Relaxed surfaces of TaV4C5 (I4/m)

Miller indices refer to the conventional cell with roughly a = 6.7 Å, c = 4.2 Å. A slab's termination, or an adsorbate's site, needn't be the most stable one. Unless it was free, the lattice is the bulk crystal's, which may come from another functional.

A (001) slab (25 C, 5 Ta and 20 V atoms), relaxed in r2SCAN:
50
Lattice="6.6745 0 0 0 6.6745 0 0 0 23.3709" pbc="T T F"
C 4.618 0.675 7.421
C 0.675 2.056 7.421
C 3.337 3.337 7.391
C 5.999 4.618 7.421
C 2.056 5.999 7.421
Ta 0 0 7.498
V 2.696 1.334 7.61
V 5.34 2.696 7.61
V 1.334 3.979 7.61
V 3.979 5.34 7.61
C 0 0 9.524
V 4.662 0.652 9.583
C 2.664 1.291 9.565
V 0.652 2.013 9.583
C 5.384 2.664 9.565
Ta 3.337 3.337 9.602
C 1.291 4.01 9.565
V 6.023 4.662 9.583
C 4.01 5.384 9.565
V 2.013 6.023 9.583
Ta 0 0 11.685
C 4.625 0.667 11.685
V 2.69 1.305 11.685
C 0.667 2.05 11.685
V 5.37 2.69 11.685
C 3.337 3.337 11.685
V 1.305 3.984 11.685
C 6.007 4.625 11.685
V 3.984 5.37 11.685
C 2.05 6.007 11.685
C 0 0 13.847
V 4.662 0.652 13.787
C 2.664 1.291 13.806
V 0.652 2.013 13.787
C 5.384 2.664 13.806
Ta 3.337 3.337 13.769
C 1.291 4.01 13.806
V 6.023 4.662 13.787
C 4.01 5.384 13.806
V 2.013 6.023 13.787
V 2.696 1.334 15.761
V 5.34 2.696 15.761
V 1.334 3.979 15.761
V 3.979 5.34 15.761
Ta 0 0 15.873
C 4.618 0.675 15.95
C 0.675 2.056 15.95
C 3.337 3.337 15.98
C 5.999 4.618 15.95
C 2.056 5.999 15.95

A (310) slab (25 C, 5 Ta and 20 V atoms), relaxed in r2SCAN:
50
Lattice="4.2355 0 0 2.1177 10.5533 0 0 0 23.4323" pbc="T T F"
C 2.118 2.044 7.438
C 4.236 4.223 7.403
C 2.118 10.539 7.446
Ta 2.118 4.22 7.547
C 2.118 6.404 7.458
C 4.235 8.434 7.495
V 4.235 2.075 7.636
V 4.235 6.387 7.635
V 2.118 8.439 7.649
V 4.235 10.532 7.643
C 4.235 6.341 9.548
V 2.118 2.112 9.638
C 4.235 2.149 9.586
C 2.118 4.219 9.584
V 4.235 4.207 9.603
V 2.118 6.351 9.605
C 2.118 8.392 9.604
V 4.235 8.434 9.604
C 4.235 10.549 9.613
Ta 2.118 10.545 9.661
C 2.118 2.134 11.65
V 2.118 4.224 11.635
V 4.236 2.17 11.682
C 4.236 4.181 11.688
C 2.118 6.332 11.716
Ta 4.235 6.332 11.716
C 4.235 8.483 11.744
V 2.118 8.44 11.798
C 2.118 10.53 11.783
V 4.235 10.494 11.751
V 0 -0.001 13.794
Ta 2.118 2.119 13.771
C 4.236 2.115 13.819
V 4.235 4.23 13.828
C 2.118 4.272 13.828
V 2.118 6.313 13.827
C 2.118 8.445 13.848
V 4.235 8.457 13.829
C 4.236 10.515 13.846
C 4.235 6.323 13.884
V 2.118 0.035 15.796
V 4.235 2.131 15.79
V 2.118 4.225 15.784
V 4.235 6.277 15.797
C 4.235 4.23 15.937
Ta 2.118 8.444 15.885
C 4.235 0.067 15.995
C 2.118 2.125 15.986
C 2.118 6.26 15.975
C 4.235 8.441 16.03
